Computed properties of RbKGe2H6 (Pm)

This crystal was built from KGeH3 (P21/m; itself a constructed crystal) by replacing 50% of the K by Rb in an ordered pattern.

How was it computed?
The geometry is from HSE06 (our DFT code, 420 eV cutoff) under symmetry constraints. Values from r2SCAN (our DFT code) and the machine-learned potential PET-OMat-S+D3(BJ) follow a separate relaxation.

Computing times, on virtual CPUs of a shared AMD EPYC server
Method | k-points | One run
HSE06 (our DFT code) | 6×5×4 | 76 s on 2 CPUs
r2SCAN (our DFT code) | 6×5×4 | 55 s on 1 CPU
LAK (VASP) | 6×5×4 | not given
DD-RSH-CAM (our DFT code) | 3×3×2 | 43 s on 1 CPU
PET-OMat-S+D3(BJ) | n/a | under 1 s on 1 CPU
One run is the wall time to compute the 10-atom cell from scratch, at fixed geometry with those k-points, plus any analysis of its bands, orbitals and charges, which differs between methods. One run of DD-RSH-CAM (our DFT code) leaves out the run for its permittivity.

Where are the atoms?
data_RbKGe2H6
_symmetry_space_group_name_H-M 'Pm'
_symmetry_Int_Tables_number 6
_cell_length_a 4.92
_cell_length_b 5.57
_cell_length_c 7.166
_cell_angle_alpha 90
_cell_angle_beta 110.08
_cell_angle_gamma 90
loop_
_atom_site_label
_atom_site_fract_x
_atom_site_fract_y
_atom_site_fract_z
H1 0.7174 0 0.8291
H2 0.2866 0.5 0.1536
H3 0.2999 0.2092 0.6596
H4 0.6943 0.2927 0.3462
Rb1 0.1417 0 0.2542
K1 0.8538 0.5 0.7465
Ge1 0.3896 0 0.825
Ge2 0.6224 0.5 0.1797

What does the calculation predict?
Property | HSE06 | r2SCAN | PET-OMat-S+D3(BJ)
Band gap (eV) | 3.21 | 2.69 | n/a
Formation energy (eV/atom) | −0.140 | −0.184 | −0.179
Volume per atom (Å³) | 18.44 | 17.89 | 17.20
Bulk modulus (GPa) | 11 | 12 | 13

LDA in the program GPAW disagrees on the volume per atom, giving 15.43 Å³. The hybrid DD-RSH-CAM in our DFT code disagrees on the band gap, giving 4.28 eV.

What is known of its stability?
At 0 K, PBEsol in our DFT code finds no imaginary vibration at the zone centre.